Relaxed structures: GaAs0.8125P0.1875/Hg0.25Zn0.1875Mg0.5625S on GaAs(110)

Each layer is strained to the substrate's lattice, and an alloy is one quasirandom cell.

Bulk Hg0.25Zn0.1875Mg0.5625S, strained in its (110) plane (4 Hg, 9 Mg, 16 S and 3 Zn atoms), relaxed in r2SCAN+rVV10:
32
Lattice="7.9917 0 0 0 11.302 0 0 0 8.0177" pbc="T T T"
S 2.002 4.248 0.86
S 5.987 4.213 0.935
S 2.09 9.804 0.929
Hg 0.024 11.29 0.929
Mg 3.994 0.032 0.973
Mg 3.994 5.63 0.968
Mg 7.991 5.625 0.97
S 5.907 9.848 0.991
S 7.967 7.091 2.924
S 4.078 1.319 3.025
S 7.94 1.451 3.011
Mg 5.969 2.848 2.984
Hg 2.048 2.869 2.997
S 3.973 6.997 2.993
Mg 1.999 8.449 2.982
Mg 5.941 8.454 2.983
Mg 3.995 5.679 5.042
S 5.9 9.806 5.02
Mg 3.994 0.026 5.088
S 2.062 4.219 5.146
S 5.903 4.159 5.063
Hg 7.957 5.678 5.066
S 2.086 9.775 5.07
Hg 0.008 11.25 5.074
S 3.994 1.52 7.037
S 7.985 1.639 6.998
Zn 2.024 2.834 7.017
Zn 5.96 2.868 7.019
S 3.965 7.091 7.026
Zn 2.055 8.463 7.017
Mg 5.991 8.461 7.034
S 0.079 7.196 7.112

A superlattice of the two layers (26 As, 32 Ga, 8 Hg, 18 Mg, 6 P, 32 S and 6 Zn atoms), relaxed in r2SCAN:
128
Lattice="7.9917 0 0 0 11.302 0 0 0 31.8401" pbc="T T T"
As 2 4.318 0.95
As 5.995 4.335 0.938
As 1.999 10.002 0.939
As 5.996 10.025 0.947
Ga 4.002 0.1 1.009
Ga 7.986 0.105 1.018
Ga 0.013 5.729 1.019
Ga 3.987 5.726 1.017
As 4.008 7.242 2.938
As 7.981 7.238 2.948
As 4.003 1.566 2.956
As 7.987 1.564 2.966
Ga 1.998 2.967 2.971
Ga 5.996 3.01 3
Ga 1.997 8.662 2.992
Ga 5.996 8.693 2.983
Ga 3.998 0.076 4.907
Ga 7.991 0.073 4.91
As 1.999 4.409 4.927
P 5.993 4.398 4.926
Ga 4.045 5.775 4.9
Ga 7.943 5.773 4.91
P 1.998 10.042 4.924
P 5.994 10.042 4.933
Ga 5.992 3 6.848
Ga 1.999 8.65 6.846
As 4.003 1.557 6.863
As 7.985 1.562 6.853
Ga 2 2.966 6.886
As 4.004 7.233 6.86
As 7.983 7.234 6.867
Ga 5.993 8.662 6.861
Ga 7.986 0.16 8.844
Ga 4.001 0.159 8.864
As 1.998 4.396 8.875
As 5.993 4.394 8.878
Ga 3.998 5.823 8.858
Ga 7.989 5.823 8.865
As 1.997 10.043 8.878
As 5.995 10.048 8.879
As 7.985 1.556 10.834
As 4.005 7.24 10.847
As 4.002 1.554 10.864
Ga 1.999 2.962 10.86
Ga 5.992 2.994 10.906
As 7.983 7.231 10.863
Ga 1.997 8.652 10.915
Ga 5.995 8.666 10.905
Ga 0.002 0.062 12.769
Ga 3.994 0.094 12.831
As 2.003 4.419 12.816
P 5.987 4.407 12.828
Ga 4.044 5.792 12.806
Ga 7.942 5.788 12.834
P 5.99 10.052 12.84
P 2.003 10.043 12.852
As 7.99 1.605 14.652
Ga 2.055 2.903 14.711
Ga 5.944 2.933 14.685
Ga 2.003 8.536 14.696
Ga 5.988 8.561 14.688
As 4.007 1.478 14.839
As 4.009 7.163 14.799
As 7.978 7.179 14.815
Hg 7.986 0.019 16.605
S 2.009 4.175 16.7
S 5.988 4.098 16.776
Mg 7.973 5.544 16.81
Mg 4.018 5.568 16.826
S 2.035 9.688 16.782
S 5.944 9.691 16.759
Mg 3.992 11.143 16.839
Hg 2.037 2.676 18.803
Mg 5.972 2.677 18.821
S 7.988 6.941 18.79
Mg 2.011 8.3 18.826
Mg 5.975 8.302 18.782
S 4.083 1.157 18.868
S 7.931 1.283 18.853
S 3.995 6.868 18.875
S 5.903 9.661 20.809
S 5.898 3.997 20.889
Mg 3.993 5.517 20.9
Hg 7.959 5.504 20.917
S 2.086 9.621 20.906
Hg 0.014 11.106 20.92
Mg 3.989 11.163 20.918
S 2.068 4.051 20.954
Zn 2.025 2.68 22.835
Zn 5.96 2.702 22.846
Mg 5.982 8.324 22.821
S 3.993 1.354 22.864
S 7.988 1.476 22.858
S 3.967 6.943 22.863
S 0.064 7.048 22.94
Zn 2.048 8.305 22.85
S 2.011 4.113 24.686
S 5.988 4.061 24.775
Mg 4.006 5.493 24.82
Mg 7.99 5.474 24.802
S 2.089 9.642 24.782
S 5.896 9.686 24.814
Hg 0.015 11.124 24.82
Mg 3.985 11.177 24.815
Hg 2.053 2.72 26.808
Mg 5.965 2.691 26.815
S 7.981 6.932 26.764
Mg 2.017 8.283 26.827
Mg 5.96 8.294 26.807
S 4.077 1.166 26.863
S 7.938 1.303 26.89
S 3.991 6.836 26.864
S 5.901 9.668 28.811
S 5.896 4 28.884
Mg 3.984 5.511 28.913
Hg 7.956 5.499 28.897
S 2.078 9.635 28.874
Mg 3.985 11.167 28.918
S 2.058 4.051 28.973
Hg 0.009 11.124 28.975
Mg 5.98 8.365 30.838
S 3.992 1.402 30.869
S 7.989 1.48 30.938
Zn 2.018 2.774 30.921
Zn 5.966 2.787 30.9
S 3.932 7.004 30.873
S 0.076 7.08 30.931
Zn 2.028 8.45 30.907
